Relaxed structures from a DFT study of the reaction RuF* → Ru* + F* on Ru(0001) precovered with 7.9 SiF per nm²

They can include metastable forms and reference structures, such as a clean host or a free molecule. Learned potentials proposed many of the starting structures, and made any amorphous part.

A slab (F8Ru64Si8), relaxed in rev-vdW-DF2 with the first 32 atoms held:
80
Lattice="10.8425 0 0 -5.4212 9.3898 0 0 0 22.5" pbc="T T F"
Ru 0 1.565 6
Ru 2.711 1.565 6
Ru 5.421 1.565 6
Ru 8.132 1.565 6
Ru -1.355 3.912 6
Ru 1.355 3.912 6
Ru 4.066 3.912 6
Ru 6.777 3.912 6
Ru -2.711 6.26 6
Ru 0 6.26 6
Ru 2.711 6.26 6
Ru 5.421 6.26 6
Ru -4.066 8.607 6
Ru -1.355 8.607 6
Ru 1.355 8.607 6
Ru 4.066 8.607 6
Ru 1.355 0.783 8.138
Ru 4.066 0.783 8.138
Ru 6.777 0.783 8.138
Ru 9.487 0.783 8.138
Ru 0 3.13 8.138
Ru 2.711 3.13 8.138
Ru 5.421 3.13 8.138
Ru 8.132 3.13 8.138
Ru -1.355 5.477 8.138
Ru 1.355 5.477 8.138
Ru 4.066 5.477 8.138
Ru 6.777 5.477 8.138
Ru -2.711 7.825 8.138
Ru 0 7.825 8.138
Ru 2.711 7.825 8.138
Ru 5.421 7.825 8.138
Ru 1.364 3.905 10.227
Ru 4.082 3.903 10.224
Ru 0.001 6.265 10.23
Ru 2.72 6.261 10.244
Ru 5.421 6.255 10.234
Ru 1.364 8.621 10.22
Ru 4.066 8.598 10.234
Ru 2.688 1.544 10.268
Ru 0.022 1.551 10.281
Ru 5.435 1.565 10.258
Ru 8.134 1.568 10.268
Ru -1.355 3.906 10.265
Ru 6.789 3.903 10.267
Ru -2.708 6.274 10.285
Ru -4.038 8.619 10.312
Ru -1.38 8.591 10.269
Ru 6.803 0.803 12.315
Ru 9.406 0.756 12.339
Ru 5.45 3.139 12.315
Ru 8.108 3.109 12.34
Ru 4.096 5.446 12.344
Ru 6.71 5.406 12.341
Ru 2.7 7.864 12.339
Ru 4.122 0.818 12.387
Ru -0.026 3.158 12.392
Ru 2.769 3.169 12.371
Ru -1.345 5.43 12.396
Ru 1.399 5.503 12.38
Ru 5.373 7.791 12.399
Ru 0.066 7.861 12.371
Ru 1.31 0.807 12.663
Ru -2.712 7.77 12.659
Si 1.443 3.97 14.109
Si 0.091 6.313 14.107
Si 3.949 6.979 14.119
Si -0.419 1.724 14.161
Si 2.962 1.725 14.163
Si -2.785 5.816 14.159
Si -4.242 8.503 14.248
Si -1.093 8.746 14.16
F 1.473 3.986 15.71
F 0.106 6.328 15.708
F 3.884 6.935 15.716
F -0.545 1.735 15.756
F 3.07 1.786 15.758
F -2.849 5.703 15.753
F -4.319 8.461 15.845
F -0.992 8.815 15.755
